Relaxed structures from a DFT study of an O dangling bond (backed by one Hf) near the interface of amorphous HfO2 on monolayer WSe2

They can include metastable forms and reference structures, such as a clean host or a free molecule. Learned potentials proposed many of the starting structures, and made any amorphous part.

A periodic cell (H7Hf50O104Se32W16, charge -1), relaxed in r2SCAN+rVV10:
209
Lattice="13.1978 0 0 0 11.4296 0 0 0 20.1295" pbc="T T T"
Se 6.982 3.513 1.543
Se 8.654 6.405 1.539
Se 2.019 0.653 1.638
Se 5.319 0.684 1.615
Se 8.67 0.663 1.563
Se 11.964 0.664 1.606
Se 0.392 3.512 1.597
Se 3.652 3.487 1.617
Se 10.332 3.51 1.562
Se 2.025 6.391 1.605
Se 5.291 6.382 1.565
Se 11.964 6.38 1.58
Se 0.393 9.245 1.605
Se 3.65 9.285 1.625
Se 7.013 9.269 1.57
Se 10.322 9.256 1.583
W 8.659 2.578 3.209
W 3.661 5.414 3.247
W 6.994 5.434 3.186
W 10.302 5.426 3.214
W 5.335 8.313 3.213
W 8.656 8.303 3.224
W 7.014 11.166 3.24
W 2.018 2.553 3.295
W 5.343 2.596 3.259
W 11.94 2.564 3.269
W 0.378 5.424 3.259
W 2.032 8.293 3.28
W 11.948 8.278 3.258
W 0.385 11.134 3.307
W 3.678 11.159 3.306
W 10.308 11.154 3.261
Se 5.342 6.389 4.836
Se 5.38 0.7 4.941
Se 8.656 0.693 4.909
Se 0.366 3.536 4.941
Se 3.671 3.523 4.93
Se 10.277 3.539 4.9
Se 7.033 3.553 4.863
Se 2.018 6.375 4.919
Se 8.638 6.379 4.855
Se 11.921 6.372 4.924
Se 3.707 9.229 4.939
Se 6.997 9.245 4.888
Se 10.291 9.238 4.921
Se 2.021 0.657 4.991
Se 11.938 0.669 4.967
Se 0.381 9.224 4.963
H 5.802 6.691 7.061
O 5.461 3.456 7.263
H 2.795 5.661 7.261
H 8.486 7.03 7.32
O 0.213 10.814 7.502
O 1.043 2.309 7.689
O 3.542 6.093 7.698
O 10.993 2.528 7.81
O 6.137 6.319 7.89
O 8.399 7.728 7.984
Hf 5.971 1.741 8.088
O 2.872 9.397 8.155
O 4.04 0.976 8.255
O 7.98 1.368 8.445
O 13.083 5.085 8.488
O 1.055 7.694 8.492
Hf 12.723 3.203 8.581
Hf 4.992 4.725 8.729
O 11.924 8.654 8.894
Hf 0.649 9.78 8.902
O 6.048 11.149 8.914
Hf 2.388 1.902 9.028
O 10.682 6.406 9.034
O 3.18 3.812 9.134
Hf 2.974 7.561 9.113
Hf 9.942 2.033 9.335
Hf 10.014 8.271 9.3
O 5.045 8.543 9.322
Hf 4.097 10.491 9.267
Hf 12.764 6.763 9.542
Hf 6.834 7.487 9.479
O 8.771 3.749 9.595
O 5.811 2.901 9.704
O 9.871 11.202 9.692
O 8.107 9.198 9.846
O 2.114 11.405 9.775
Hf 7.818 11.231 9.869
O 0.833 2.902 10.213
O 6.488 5.471 10.188
O 4.079 6.075 10.219
O 11.733 1.336 10.275
O 11.297 3.644 10.324
Hf 9.932 5.192 10.584
O 1.629 6.247 10.586
O 2.344 9.02 10.642
O 8.781 7.029 10.726
O 13.037 10.59 10.888
Hf 7.303 3.325 11.013
Hf 2.359 4.356 10.987
O 8.384 1.448 11.087
O 3.187 2.141 11.096
O 13.118 8.017 11.224
O 10.485 8.972 11.217
O 4.343 10.775 11.325
Hf 11.159 11.097 11.327
O 11.559 6.067 11.412
O 6.381 7.841 11.585
O 7.078 10.493 11.684
Hf 12.623 2.642 11.788
Hf 1.656 10.965 11.778
Hf 5.225 6.065 11.896
O 8.85 4.342 12.109
Hf 1.728 7.735 12.118
Hf 8.448 8.739 12.062
O 6.283 1.899 12.285
Hf 4.375 1.273 12.379
O 0.869 4.227 12.367
O 3.75 4.683 12.382
O 6.322 4.43 12.528
O 3.825 7.782 12.518
O 0.75 1.238 12.635
Hf 5.273 9.366 12.598
O 11.257 1.225 12.743
Hf 11.703 7.641 12.66
O 9.371 10.66 12.881
Hf 7.634 0.517 13.115
O 1.348 9.488 13.155
O 2.932 0.148 13.299
O 11.776 3.701 13.339
O 9.738 8.047 13.512
O 0.456 7.075 13.617
O 5.6 11.289 13.618
O 7.145 8.932 13.704
O 11.909 9.519 13.672
O 8.562 2.242 13.791
Hf 7.856 4.219 13.922
O 3.691 2.451 13.972
Hf 0.036 5.033 14.122
O 7.986 6.219 14.093
O 5.243 6.285 14.076
Hf 10.536 2.383 14.247
O 11.446 6.185 14.166
Hf 1.872 1.509 14.426
Hf 4.294 4.329 14.413
O 2.696 5.558 14.609
O 4.805 8.993 14.634
O 0.691 3.109 14.822
Hf 10.235 10.019 14.772
Hf 0.344 9.384 15.048
O 6.253 3.848 15.075
O 9.607 4.25 15.144
Hf 6.641 7.527 15.082
O 7.706 11.344 15.109
Hf 9.754 6.486 15.158
Hf 3.506 7.267 15.244
O 10.223 0.637 15.305
O 1.228 11.226 15.427
Hf 5.642 10.723 15.551
O 2.066 8.576 15.769
O 10.161 8.342 15.944
O 11.933 10.292 16.036
O 11.512 2.584 16.097
O 13.16 5.17 16.15
O 7.95 6.83 16.44
O 5.197 7.106 16.413
O 2.288 2.068 16.463
O 4.236 3.963 16.523
O 6.076 1.127 16.637
O 6.695 9.338 16.591
O 12.898 7.996 16.822
O 4.02 11.059 16.8
Hf 8.317 0.765 16.933
O 8.14 2.847 16.88
Hf 0.254 3.202 16.882
Hf 11.407 0.564 17.139
Hf 6.204 3.378 17.07
O 10.211 5.83 17.098
O 2.959 6.571 17.079
O 9.615 10.594 17.184
Hf 10.104 3.715 17.257
Hf 1.956 0.137 17.389
O 0.094 1.173 17.594
Hf 1.69 7.993 17.824
Hf 10.818 8.9 17.793
Hf 12.383 6.11 17.898
O 9.979 1.677 17.996
O 6.455 5.125 18.046
Hf 3.218 3.102 18.072
O 11.909 4.086 18.163
Hf 4.743 6.469 18.229
Hf 8.175 6.42 18.321
O 1.397 9.941 18.301
Hf 5.088 0.489 18.412
O 1.426 3.76 18.359
O 7.317 0.048 18.538
Hf 7.1 9.422 18.543
O 8.881 8.355 18.604
O 5.233 2.563 18.66
O 11.749 10.538 18.712
O 3.119 1.114 18.778
O 9.014 4.562 18.928
O 0.813 6.602 18.878
O 11.292 7.404 18.935
O 6.468 7.488 18.907
O 3.609 8.073 18.936
H 12.693 10.417 18.928
O 3.634 4.955 19.138
H 2.712 5.271 19.23
H 4.113 8.905 19.156
O 5.273 10.078 19.156
H 8.486 3.972 19.482

A periodic cell (H7Hf50O104Se32W16, charge +1), relaxed in r2SCAN+rVV10:
209
Lattice="13.1978 0 0 0 11.4296 0 0 0 20.1295" pbc="T T T"
Se 7.075 3.84 1.632
Se 8.766 6.714 1.645
Se 7.111 9.567 1.647
Se 2.117 1.001 1.736
Se 5.417 0.994 1.693
Se 8.778 0.991 1.655
Se 12.058 1.008 1.719
Se 3.753 3.831 1.721
Se 0.486 3.878 1.736
Se 10.435 3.859 1.672
Se 2.103 6.748 1.749
Se 5.373 6.706 1.669
Se 12.071 6.744 1.743
Se 3.726 9.588 1.723
Se 10.433 9.572 1.714
Se 0.486 9.58 1.856
W 7.117 0.045 3.314
W 5.445 2.919 3.346
W 8.751 2.915 3.306
W 7.087 5.754 3.28
W 10.407 5.755 3.344
W 5.434 8.649 3.311
W 8.746 8.626 3.33
W 3.78 0.047 3.391
W 0.484 0.118 3.447
W 10.401 0.053 3.375
W 2.13 2.896 3.403
W 12.027 2.907 3.392
W 3.748 5.748 3.365
W 0.476 5.779 3.424
W 2.185 8.618 3.475
W 11.988 8.604 3.467
Se 5.444 6.727 4.929
Se 8.718 6.695 4.95
Se 5.492 1.012 5.004
Se 8.732 1.027 4.997
Se 3.794 3.851 5.025
Se 7.117 3.882 4.963
Se 10.354 3.866 5.02
Se 7.093 9.575 4.983
Se 2.174 1.017 5.093
Se 12 1.03 5.087
Se 0.475 3.859 5.071
Se 2.139 6.69 5.082
Se 12 6.678 5.102
Se 0.477 9.643 5.069
Se 3.868 9.589 5.069
Se 10.322 9.589 5.073
O 0.376 9.952 6.782
H 5.861 6.546 7.064
O 5.499 3.354 7.274
H 2.784 5.395 7.304
H 8.49 6.968 7.323
O 0.915 2.063 7.712
O 3.528 5.877 7.687
O 10.94 2.437 7.809
O 6.153 6.176 7.914
O 8.378 7.666 7.984
O 2.88 9.222 8.015
Hf 5.976 1.62 8.068
O 4.034 0.872 8.187
O 7.979 1.246 8.428
O 13.078 4.955 8.513
O 1.047 7.552 8.46
Hf 12.662 3.068 8.618
Hf 5.025 4.583 8.759
O 11.947 8.631 8.802
Hf 0.737 9.52 8.817
O 6.029 11.036 8.911
Hf 2.381 1.792 8.979
O 10.664 6.369 8.995
Hf 3.032 7.408 9.041
O 3.211 3.651 9.214
Hf 4.083 10.358 9.176
Hf 10.007 8.242 9.268
O 5.011 8.416 9.252
Hf 9.907 1.937 9.356
Hf 12.694 6.642 9.512
Hf 6.842 7.374 9.477
O 2.018 11.225 9.461
O 8.745 3.663 9.583
O 5.798 2.763 9.712
O 9.886 11.104 9.705
O 8.096 9.114 9.841
Hf 7.81 11.135 9.866
O 11.775 1.269 10.21
O 0.848 2.844 10.215
O 6.487 5.346 10.204
O 4.082 5.977 10.179
O 11.257 3.56 10.33
O 2.241 8.934 10.413
O 1.621 6.205 10.54
Hf 9.879 5.119 10.565
O 8.758 6.949 10.691
O 13.111 10.52 10.706
Hf 2.268 4.362 10.947
O 3.015 1.593 11.028
Hf 7.285 3.23 11.022
O 8.378 1.363 11.057
O 13.075 7.955 11.123
O 10.479 8.882 11.172
O 11.546 5.991 11.349
O 4.218 10.6 11.255
Hf 11.244 10.995 11.292
O 6.343 7.742 11.547
Hf 1.742 11.096 11.595
O 7.025 10.406 11.657
Hf 12.603 2.607 11.787
Hf 5.199 5.958 11.878
Hf 1.684 7.751 12.023
O 8.824 4.284 12.096
Hf 8.419 8.668 12.057
O 6.274 1.797 12.262
O 3.707 4.557 12.318
Hf 4.381 1.148 12.383
O 0.827 4.206 12.354
O 3.76 7.722 12.386
O 6.282 4.328 12.531
O 0.726 1.183 12.6
Hf 11.671 7.571 12.612
Hf 5.218 9.256 12.56
O 11.231 1.162 12.672
O 9.318 10.549 12.858
O 1.374 9.558 12.957
Hf 7.623 0.416 13.103
O 2.929 0.087 13.294
O 11.784 3.629 13.36
O 9.728 7.967 13.486
O 11.885 9.522 13.469
O 0.44 7.116 13.553
O 5.551 11.183 13.563
O 7.084 8.823 13.679
O 8.526 2.162 13.753
O 3.693 2.397 13.903
Hf 7.826 4.135 13.922
O 5.161 6.219 14.021
O 7.953 6.138 14.086
O 11.449 6.125 14.128
Hf 10.51 2.304 14.21
Hf 0.047 5.005 14.159
Hf 1.88 1.483 14.396
Hf 4.256 4.274 14.399
O 2.615 5.491 14.569
O 4.708 8.902 14.59
Hf 10.248 9.92 14.746
O 0.698 3.082 14.817
Hf 0.406 9.466 14.773
O 6.214 3.81 15.069
O 9.585 4.156 15.111
Hf 9.745 6.391 15.144
Hf 6.585 7.431 15.068
O 7.641 11.246 15.078
O 10.184 0.544 15.234
Hf 3.395 7.203 15.242
O 1.277 11.191 15.356
Hf 5.582 10.633 15.517
O 1.862 8.454 15.726
O 10.207 8.23 15.918
O 12.013 10.238 15.851
O 11.48 2.479 16.056
O 13.087 5.105 16.191
O 2.285 1.981 16.431
O 7.922 6.78 16.419
O 5.113 6.99 16.371
O 4.189 3.901 16.492
O 6.02 1.033 16.602
O 6.6 9.235 16.565
O 3.981 10.943 16.787
Hf 8.306 0.647 16.887
O 8.098 2.735 16.852
Hf 0.196 3.116 16.868
Hf 11.391 0.424 17.064
Hf 6.17 3.302 17.053
O 10.149 5.712 17.079
O 2.862 6.54 17.071
O 12.7 7.842 17.111
O 9.659 10.454 17.056
Hf 10.056 3.594 17.237
Hf 1.927 0.045 17.364
O 0.072 1.062 17.531
Hf 1.537 7.895 17.846
Hf 10.798 8.7 17.825
O 9.956 1.536 17.931
Hf 3.174 3.023 18.039
O 6.417 5.052 18.012
Hf 12.309 5.966 18.053
O 11.843 3.921 18.174
Hf 4.679 6.405 18.208
Hf 8.15 6.334 18.293
O 1.35 9.856 18.293
Hf 5.05 0.412 18.374
O 1.375 3.647 18.351
Hf 7.021 9.322 18.518
O 7.317 11.362 18.478
O 5.188 2.486 18.635
O 8.807 8.291 18.587
O 11.754 10.379 18.62
O 3.082 1.027 18.75
H 12.711 10.263 18.796
O 8.964 4.463 18.919
O 6.41 7.392 18.901
O 0.779 6.473 18.981
O 11.077 7.162 19.05
O 3.531 7.98 18.961
O 3.573 4.891 19.109
H 2.65 5.21 19.208
H 4.003 8.81 19.213
O 5.245 10.042 19.202
H 8.415 3.883 19.463

A periodic cell (H7Hf50O104Se32W16, net moment 1 μB), relaxed in r2SCAN+rVV10:
209
Lattice="13.1978 0 0 0 11.4296 0 0 0 20.1295" pbc="T T T"
Se 5.348 0.828 1.64
Se 8.703 0.816 1.592
Se 7.008 3.663 1.572
Se 10.365 3.671 1.602
Se 5.31 6.531 1.598
Se 8.691 6.548 1.573
Se 11.999 6.556 1.648
Se 7.043 9.408 1.595
Se 10.36 9.403 1.631
Se 2.045 0.81 1.68
Se 11.995 0.82 1.653
Se 3.681 3.643 1.656
Se 0.42 3.68 1.65
Se 2.043 6.561 1.665
Se 0.419 9.401 1.683
Se 3.666 9.428 1.658
W 8.685 2.733 3.241
W 7.02 5.584 3.215
W 5.364 8.466 3.244
W 2.052 2.712 3.337
W 5.374 2.745 3.289
W 11.966 2.725 3.315
W 0.406 5.584 3.325
W 3.687 5.568 3.29
W 10.333 5.581 3.262
W 11.966 8.447 3.343
W 8.682 8.451 3.26
W 3.711 11.306 3.335
W 7.045 11.312 3.263
W 10.331 11.307 3.301
W 2.07 8.461 3.358
W 0.415 11.297 3.364
Se 8.675 0.849 4.939
Se 7.057 3.708 4.894
Se 10.296 3.692 4.943
Se 5.373 6.546 4.866
Se 8.658 6.526 4.887
Se 7.025 9.398 4.917
Se 2.073 0.82 5.024
Se 5.417 0.846 4.963
Se 11.951 0.834 5.005
Se 0.399 3.684 4.995
Se 3.712 3.676 4.965
Se 2.056 6.526 4.977
Se 11.942 6.52 4.989
Se 0.411 9.423 5.042
Se 3.764 9.394 4.986
Se 10.289 9.402 4.977
H 5.818 6.637 7.063
O 0.317 10.48 7.212
O 5.476 3.404 7.259
H 2.782 5.565 7.298
H 8.488 6.996 7.319
O 0.969 2.152 7.709
O 3.536 6.02 7.697
O 10.966 2.483 7.799
O 6.138 6.263 7.899
O 8.396 7.691 7.986
Hf 5.967 1.683 8.077
O 2.878 9.305 8.127
O 4.032 0.922 8.233
O 7.974 1.312 8.434
O 13.091 5.022 8.489
O 1.055 7.636 8.515
Hf 12.694 3.138 8.59
Hf 5.007 4.66 8.731
O 11.941 8.614 8.87
Hf 0.687 9.631 8.892
O 6.037 11.091 8.911
Hf 2.383 1.851 9.018
O 10.68 6.368 9.022
O 3.182 3.752 9.128
Hf 3.011 7.482 9.12
Hf 4.086 10.434 9.239
Hf 9.925 1.988 9.334
Hf 10.014 8.235 9.292
O 5.027 8.479 9.329
Hf 12.735 6.682 9.549
Hf 6.843 7.43 9.483
O 8.761 3.707 9.588
O 5.805 2.846 9.699
O 9.875 11.162 9.687
O 2.066 11.328 9.669
O 8.11 9.156 9.846
Hf 7.811 11.184 9.863
O 11.764 1.296 10.223
O 0.838 2.877 10.206
O 6.497 5.417 10.19
O 4.088 6.005 10.211
O 11.282 3.596 10.319
Hf 9.913 5.147 10.582
O 1.64 6.207 10.581
O 2.288 8.982 10.579
O 8.782 6.988 10.709
O 13.06 10.533 10.809
Hf 7.294 3.281 11.013
Hf 2.346 4.324 10.972
O 8.375 1.404 11.071
O 3.145 2.003 11.07
O 13.109 7.971 11.196
O 10.491 8.933 11.199
O 4.267 10.717 11.306
Hf 11.188 11.057 11.296
O 11.562 6.022 11.388
O 6.381 7.792 11.579
O 7.045 10.454 11.665
Hf 1.687 10.955 11.734
Hf 12.626 2.611 11.778
Hf 5.224 6.014 11.895
O 8.843 4.305 12.105
Hf 1.712 7.716 12.107
Hf 8.44 8.707 12.057
O 6.272 1.856 12.273
Hf 4.366 1.231 12.387
O 0.866 4.195 12.359
O 3.747 4.619 12.365
O 6.316 4.385 12.524
O 3.81 7.753 12.457
O 0.736 1.187 12.61
Hf 11.691 7.607 12.646
Hf 5.258 9.323 12.58
O 11.239 1.199 12.693
O 9.35 10.612 12.86
Hf 7.624 0.475 13.103
O 1.34 9.481 13.108
O 2.922 0.111 13.302
O 11.777 3.667 13.326
O 9.73 8 13.491
O 0.444 7.065 13.606
O 11.898 9.491 13.639
O 5.58 11.245 13.594
O 7.134 8.897 13.694
O 8.548 2.205 13.774
Hf 7.841 4.177 13.924
O 3.674 2.415 13.96
Hf 0.034 5.004 14.117
O 11.439 6.149 14.145
O 7.967 6.18 14.086
O 5.215 6.252 14.061
Hf 10.526 2.353 14.221
Hf 1.854 1.471 14.418
Hf 4.27 4.294 14.41
O 2.67 5.531 14.591
O 4.786 8.951 14.611
O 0.679 3.076 14.809
Hf 10.223 9.986 14.759
Hf 0.335 9.357 15.018
O 6.231 3.824 15.069
O 9.598 4.213 15.126
Hf 9.745 6.448 15.141
Hf 6.624 7.492 15.069
O 7.686 11.315 15.092
Hf 3.485 7.234 15.246
O 10.232 0.602 15.26
O 1.214 11.191 15.415
Hf 5.619 10.691 15.537
O 2.045 8.545 15.756
O 10.162 8.302 15.922
O 11.931 10.252 16.013
O 11.496 2.554 16.078
O 13.149 5.14 16.141
O 7.942 6.813 16.427
O 5.183 7.073 16.405
O 2.276 2.035 16.451
O 4.215 3.937 16.512
O 6.057 1.095 16.623
O 6.666 9.314 16.585
O 12.88 7.963 16.827
O 4.004 11.022 16.792
Hf 8.299 0.736 16.918
O 8.12 2.821 16.868
Hf 0.236 3.169 16.871
Hf 11.394 0.532 17.107
Hf 6.189 3.36 17.066
O 10.197 5.795 17.078
O 2.944 6.552 17.08
O 9.608 10.56 17.128
Hf 10.088 3.682 17.243
Hf 1.94 0.105 17.382
O 0.078 1.14 17.575
Hf 1.665 7.968 17.823
Hf 10.812 8.864 17.775
Hf 12.37 6.077 17.895
O 9.963 1.639 17.968
O 6.442 5.108 18.036
Hf 3.2 3.075 18.06
O 11.893 4.051 18.151
Hf 4.731 6.453 18.228
O 1.409 3.729 18.349
Hf 8.169 6.404 18.305
O 1.381 9.913 18.302
Hf 5.073 0.466 18.396
O 7.315 0.024 18.525
Hf 7.084 9.401 18.534
O 8.87 8.343 18.588
O 5.217 2.54 18.651
O 11.724 10.513 18.694
O 3.105 1.087 18.768
O 9.003 4.546 18.921
O 0.797 6.572 18.882
O 11.263 7.362 18.925
O 6.462 7.467 18.907
O 3.591 8.05 18.947
H 12.667 10.399 18.918
O 3.619 4.937 19.129
H 2.697 5.255 19.216
H 4.088 8.883 19.172
O 5.268 10.071 19.171
H 8.466 3.961 19.473

A periodic cell (H7Hf50O104Se32W16, net moment 1 μB), relaxed in r2SCAN+rVV10:
209
Lattice="13.1978 0 0 0 11.4296 0 0 0 20.1295" pbc="T T T"
Se 5.363 0.829 1.645
Se 8.719 0.817 1.599
Se 7.023 3.664 1.583
Se 10.38 3.673 1.611
Se 5.325 6.528 1.609
Se 8.706 6.544 1.582
Se 7.057 9.406 1.599
Se 10.377 9.402 1.639
Se 2.06 0.811 1.686
Se 12.01 0.82 1.659
Se 3.697 3.646 1.665
Se 0.436 3.684 1.66
Se 2.06 6.561 1.679
Se 12.018 6.553 1.667
Se 0.435 9.4 1.693
Se 3.68 9.426 1.665
W 7.036 5.584 3.226
W 2.067 2.713 3.344
W 5.389 2.744 3.298
W 8.701 2.734 3.251
W 11.981 2.725 3.323
W 0.424 5.585 3.341
W 3.703 5.569 3.302
W 10.348 5.58 3.273
W 8.697 8.45 3.265
W 5.38 8.466 3.251
W 3.727 11.307 3.34
W 7.061 11.311 3.268
W 10.346 11.307 3.307
W 11.982 8.448 3.355
W 2.087 8.463 3.368
W 0.43 11.298 3.371
Se 8.689 0.848 4.945
Se 7.071 3.707 4.906
Se 5.389 6.549 4.877
Se 8.673 6.527 4.897
Se 7.041 9.398 4.923
Se 2.089 0.82 5.03
Se 5.433 0.844 4.97
Se 11.965 0.835 5.011
Se 0.415 3.681 5.005
Se 3.726 3.674 4.974
Se 10.312 3.69 4.953
Se 2.073 6.53 4.989
Se 11.957 6.521 5.002
Se 3.782 9.397 4.99
Se 10.303 9.403 4.984
Se 0.426 9.428 5.052
H 5.855 6.586 7.059
H 2.82 5.503 7.22
O 0.324 10.451 7.172
O 5.474 3.392 7.279
H 8.486 7.008 7.315
O 0.964 2.161 7.719
O 3.537 5.942 7.694
O 10.967 2.485 7.823
O 6.156 6.228 7.91
O 8.385 7.703 7.981
O 2.93 9.278 8.039
Hf 5.976 1.667 8.084
O 4.04 0.914 8.217
O 7.985 1.299 8.442
O 13.089 5.02 8.507
O 1.044 7.638 8.469
Hf 12.691 3.134 8.615
Hf 5.015 4.639 8.757
O 11.924 8.637 8.851
Hf 0.684 9.63 8.871
O 6.037 11.09 8.935
Hf 2.391 1.832 9.005
O 10.665 6.381 9.01
Hf 3.012 7.482 9.042
O 3.221 3.694 9.235
Hf 4.087 10.402 9.216
Hf 10.002 8.253 9.288
O 5.047 8.465 9.286
Hf 9.926 1.983 9.359
Hf 12.717 6.703 9.524
Hf 6.839 7.428 9.479
O 8.761 3.709 9.597
O 2.05 11.282 9.557
O 5.811 2.817 9.718
O 9.89 11.161 9.719
O 8.102 9.156 9.848
Hf 7.82 11.183 9.878
O 11.767 1.316 10.246
O 0.852 2.893 10.23
O 6.477 5.403 10.205
O 4.061 6.025 10.198
O 11.282 3.615 10.342
O 2.335 8.968 10.474
Hf 9.905 5.16 10.579
O 1.602 6.247 10.559
O 8.771 6.99 10.713
O 13.107 10.59 10.787
Hf 7.296 3.279 11.028
Hf 2.287 4.411 10.96
O 8.385 1.411 11.077
O 3.041 1.683 11.071
O 13.096 8.021 11.152
O 10.48 8.933 11.194
O 4.262 10.664 11.303
Hf 11.227 11.049 11.324
O 11.561 6.051 11.367
O 6.361 7.786 11.571
O 7.053 10.451 11.678
Hf 1.747 11.143 11.653
Hf 12.615 2.654 11.8
Hf 5.202 6.01 11.885
Hf 1.709 7.799 12.04
O 8.839 4.32 12.109
Hf 8.435 8.709 12.068
O 6.29 1.853 12.285
O 3.722 4.602 12.339
Hf 4.398 1.194 12.406
O 0.844 4.248 12.371
O 6.3 4.385 12.537
O 3.784 7.754 12.455
O 0.746 1.245 12.637
Hf 11.691 7.626 12.628
Hf 5.243 9.304 12.584
O 11.25 1.212 12.707
O 9.345 10.609 12.877
O 1.384 9.595 13.003
Hf 7.641 0.468 13.119
O 2.947 0.133 13.333
O 11.796 3.682 13.373
O 9.742 8.015 13.502
O 11.897 9.564 13.514
O 0.457 7.154 13.577
O 5.583 11.233 13.592
O 7.111 8.873 13.7
O 8.546 2.209 13.777
O 3.712 2.44 13.937
Hf 7.842 4.184 13.928
O 5.192 6.256 14.044
O 7.974 6.185 14.097
O 11.464 6.175 14.145
Hf 10.527 2.357 14.232
Hf 0.063 5.055 14.164
Hf 1.896 1.531 14.423
Hf 4.277 4.318 14.411
O 2.639 5.532 14.583
O 4.741 8.953 14.616
O 0.715 3.134 14.838
Hf 0.411 9.495 14.819
Hf 10.255 9.977 14.765
O 6.234 3.842 15.079
O 9.599 4.208 15.128
Hf 6.61 7.478 15.083
O 7.673 11.293 15.1
Hf 9.761 6.443 15.155
Hf 3.429 7.246 15.241
O 10.202 0.601 15.265
O 1.279 11.236 15.383
Hf 5.611 10.679 15.54
O 1.907 8.505 15.736
O 10.204 8.287 15.932
O 12.013 10.287 15.89
O 11.501 2.534 16.076
O 13.11 5.158 16.199
O 7.94 6.812 16.434
O 5.138 7.041 16.385
O 2.301 2.035 16.453
O 4.212 3.949 16.513
O 6.048 1.081 16.624
O 6.635 9.281 16.583
O 4.001 11.003 16.799
Hf 8.324 0.699 16.912
O 8.12 2.785 16.869
Hf 0.219 3.172 16.885
Hf 11.41 0.484 17.089
Hf 6.191 3.347 17.066
O 10.18 5.765 17.09
O 2.888 6.574 17.072
O 12.732 7.906 17.076
O 9.671 10.514 17.094
Hf 10.077 3.65 17.25
Hf 1.948 0.098 17.381
O 0.091 1.119 17.555
Hf 1.572 7.944 17.839
Hf 10.822 8.769 17.825
O 9.976 1.595 17.957
O 6.435 5.095 18.029
Hf 12.328 6.027 18.037
Hf 3.197 3.073 18.062
O 11.866 3.984 18.186
Hf 4.698 6.446 18.217
Hf 8.164 6.382 18.313
O 1.375 9.903 18.296
Hf 5.071 0.459 18.397
O 1.398 3.702 18.367
Hf 7.044 9.369 18.541
O 7.33 11.411 18.505
O 8.83 8.333 18.593
O 11.774 10.44 18.644
O 5.211 2.534 18.651
O 3.103 1.078 18.767
H 12.728 10.323 18.829
O 8.984 4.511 18.924
O 6.427 7.439 18.907
O 3.55 8.029 18.947
O 0.797 6.529 18.963
O 11.119 7.241 19.04
O 3.592 4.938 19.126
H 2.67 5.256 19.225
H 4.029 8.86 19.19
O 5.249 10.072 19.187
H 8.442 3.931 19.475
